Relaxed point defects in TeAs2Mg4 (Fd-3m)

Each is one defect in a periodic cell, named by the atoms that it adds and removes. Nearby atoms may have rearranged, and its site needn't be the most stable one. Unless it was free, the lattice is the bulk crystal's, which may come from another functional.

Li in place of one Mg atom (As16LiMg31Te8, charge +1), relaxed in r2SCAN+rVV10:
56
Lattice="0 0 11.3451 0 -11.3451 0 11.3451 0 0" pbc="T T T"
As 0.019 -5.747 0.098
As 2.922 -2.969 0.127
Mg 8.325 -11.163 0.185
Mg 5.917 -8.77 0.208
Mg 2.587 -5.597 0.232
Mg 0.277 -3.12 0.283
Te 1.335 -10.081 1.265
Te 7.052 -4.336 1.499
Mg 8.261 -8.804 2.542
Mg 5.918 -11.138 2.578
Li 3.181 -8.664 2.691
Mg 0.109 -5.561 2.719
Mg 2.569 -3.076 2.746
As 5.703 -8.554 2.791
As 8.516 -0.082 2.782
As 0.001 -2.938 2.906
Mg 11.113 -0.292 2.983
Mg 5.382 -6.007 3.12
Mg 8.71 -2.674 3.12
As 2.648 -6.109 3.252
Te 9.709 -7.086 4.259
Te 4.284 -1.447 4.258
As 2.644 -8.088 5.228
Mg 5.377 -8.227 5.338
Mg 8.726 -0.147 5.386
Mg 11.121 -2.517 5.488
As 0.019 -11.248 5.601
As 5.727 -5.631 5.717
As 8.539 -2.751 5.741
Mg 2.586 -11.135 5.761
Mg 0.11 -8.626 5.784
Mg 3.17 -5.549 5.799
Mg 5.955 -3.017 5.943
Mg 8.315 -5.357 5.989
Te 7.048 -9.849 7.013
Te 1.352 -4.076 7.27
Mg 0.275 -11.065 8.228
Mg 2.567 -8.611 8.285
Mg 5.955 -5.405 8.331
Mg 8.342 -3.002 8.346
As 2.92 -11.228 8.385
As 0.001 -8.441 8.408
As 5.71 -2.804 8.545
As 8.54 -5.606 8.595
Mg 8.708 -8.227 8.672
Mg 5.523 -0.185 8.713
Mg 11.123 -5.859 8.83
Mg 3.135 -2.56 8.796
Te 4.281 -7.09 9.901
Te 10.061 -1.415 9.931
Mg 11.112 -8.364 11.054
Mg 3.099 -0.251 11.104
Mg 8.727 -5.961 11.199
Mg 5.525 -2.636 11.165
As 8.515 -8.566 11.263
As 5.692 -0.03 11.318

Li in place of one Mg atom (As32LiMg63Te16, charge -1), relaxed in r2SCAN+rVV10:
112
Lattice="11.3451 -11.3451 0 11.3451 0 11.3451 0 -11.3451 11.3451" pbc="T T T"
As 8.506 -8.507 -0.001
Mg 8.289 -8.734 2.61
Mg 2.609 -3.055 2.61
As 8.507 -11.344 2.836
As 5.676 -8.503 2.839
As 2.84 -5.669 2.839
As 0 -2.838 2.836
Mg 11.134 -11.556 3.031
Mg 5.448 -5.897 3.061
Te 9.933 -7.087 4.256
Te 4.257 -1.415 4.257
Mg 11.124 -13.943 5.44
Mg 8.748 -11.566 5.44
Mg 5.45 -8.282 5.446
Mg 3.063 -5.894 5.446
As 8.513 -14.177 5.673
As 11.35 -11.34 5.661
As 2.841 -8.503 5.674
As 5.674 -5.671 5.671
As 8.509 -2.836 5.672
Mg 13.967 -11.073 5.883
Mg 11.616 -8.723 5.885
Mg 8.286 -5.446 5.898
Mg 5.898 -3.059 5.899
Te 12.758 -15.599 7.09
Te 7.093 -9.934 7.09
Mg 8.281 -14.407 8.282
Mg 11.58 -11.11 8.269
Mg 2.608 -8.735 8.289
Mg 13.964 -8.723 8.258
Mg 5.9 -5.443 8.282
Mg 8.28 -3.064 8.28
As 8.513 -17.014 8.512
As 5.675 -14.177 8.512
As 2.836 -11.344 8.505
As 14.182 -11.348 8.505
As 11.341 -8.509 8.507
As 8.509 -5.67 8.507
As 5.674 -2.836 8.508
Mg 11.122 -17.248 8.747
Mg 14.408 -13.948 8.738
Mg 5.441 -11.568 8.746
Mg 16.787 -11.57 8.732
Mg 8.741 -8.282 8.738
Mg 11.12 -5.904 8.731
Te 9.929 -12.758 9.931
Te 4.257 -7.086 9.927
Te 15.604 -7.084 9.939
Te 9.926 -1.417 9.927
Mg 11.136 -19.657 11.132
Mg 8.748 -17.246 11.121
Mg 16.79 -13.957 11.119
Mg 5.443 -13.942 11.12
Mg 3.032 -11.553 11.133
Mg 14.407 -11.576 11.109
Mg 11.111 -8.283 11.109
Mg 8.733 -5.899 11.118
As 11.35 -17.027 11.349
As 14.182 -14.181 11.34
As 5.662 -11.34 11.348
As 17.021 -11.344 11.344
As 8.505 -8.506 11.34
As 11.345 -5.669 11.344
As 14.182 -2.838 11.344
Mg 13.967 -16.806 11.619
Mg 11.577 -14.418 11.578
Mg 8.269 -11.11 11.578
Mg 19.634 -11.115 11.575
Mg 5.88 -8.722 11.619
Mg 17.245 -8.733 11.575
Mg 13.956 -5.444 11.574
Mg 11.573 -3.056 11.575
Te 12.756 -21.28 12.753
Te 7.093 -15.598 12.755
Te 18.432 -15.605 12.769
Te 12.762 -9.928 12.76
Mg 11.618 -16.801 13.965
Mg 13.964 -14.427 13.966
Mg 5.885 -11.071 13.965
Mg 17.248 -11.112 13.955
Mg 8.258 -8.723 13.966
Mg 11.576 -5.441 13.954
As 14.192 -16.988 14.195
As 11.34 -14.179 14.179
As 8.508 -11.347 14.181
As 5.697 -8.498 14.194
Li 14.407 -19.615 14.412
Mg 16.756 -17.28 14.406
Mg 20.084 -13.951 14.406
Mg 8.741 -13.947 14.404
Mg 11.111 -11.577 14.406
Mg 14.411 -8.279 14.406
Te 15.606 -12.747 15.606
Te 9.941 -7.083 15.605
Mg 16.76 -19.631 16.756
Mg 14.404 -17.274 16.757
Mg 11.123 -13.957 16.785
Mg 8.733 -11.567 16.786
As 14.194 -19.84 17.038
As 17.021 -17.014 17.023
As 11.346 -11.344 17.02
Mg 19.619 -16.793 17.243
Mg 17.241 -14.416 17.243
Mg 13.956 -11.115 17.247
Mg 11.574 -8.733 17.247
Te 18.433 -21.266 18.43
Te 12.768 -15.601 18.432
Mg 17.243 -16.791 19.62
Mg 11.575 -11.112 19.633
As 11.344 -8.507 19.85
Mg 20.083 -19.625 20.08
Mg 14.41 -13.951 20.08
